Relaxed surfaces of ThNa2P2 (P-3m1)

Miller indices refer to the conventional cell with roughly a = 4.4 Å, c = 7.4 Å. A slab's termination, or an adsorbate's site, needn't be the most stable one. Unless it was free, the lattice is the bulk crystal's, which may come from another functional.

A (0001) slab (4 Na, 4 P and 2 Th atoms), relaxed in r2SCAN:
10
Lattice="4.3847 0 0 -2.1923 3.7972 0 0 0 28.5943" pbc="T T F"
Na 2.192 1.266 7.848
P 0 2.531 9.092
Th 0 0 10.609
P 2.192 1.266 12.127
Na 0 2.531 13.4
Na 2.192 1.266 15.194
P 0 2.531 16.467
Th 0 0 17.985
P 2.192 1.266 19.502
Na 0 2.531 20.746

A (10-11) slab (10 Na, 10 P and 5 Th atoms), relaxed in r2SCAN:
25
Lattice="4.3847 0 0 2.1923 8.3028 0 0 0 31.073" pbc="T T F"
Na 2.192 1.845 7.608
P 4.384 0.157 8.383
Th 4.384 6.651 8.962
P 2.193 4.698 9.208
Na 4.385 2.909 9.673
Na 4.384 0.22 11.211
P 4.384 6.777 11.768
Th 2.192 4.788 12.137
P 4.385 2.896 12.587
Na 2.192 1.183 13.149
Na 4.384 6.728 14.58
P 2.192 5.018 15.093
Th 4.385 3.093 15.537
P 2.193 1.168 15.98
Na 2.193 7.761 16.493
Na 2.192 5.002 17.924
P 4.385 3.289 18.486
Th 2.192 1.398 18.936
P 2.193 7.712 19.305
Na 4.385 5.966 19.862
Na 4.385 3.277 21.4
P 2.192 1.488 21.865
Th 2.193 7.837 22.111
P 4.386 6.029 22.69
Na 2.193 4.341 23.465
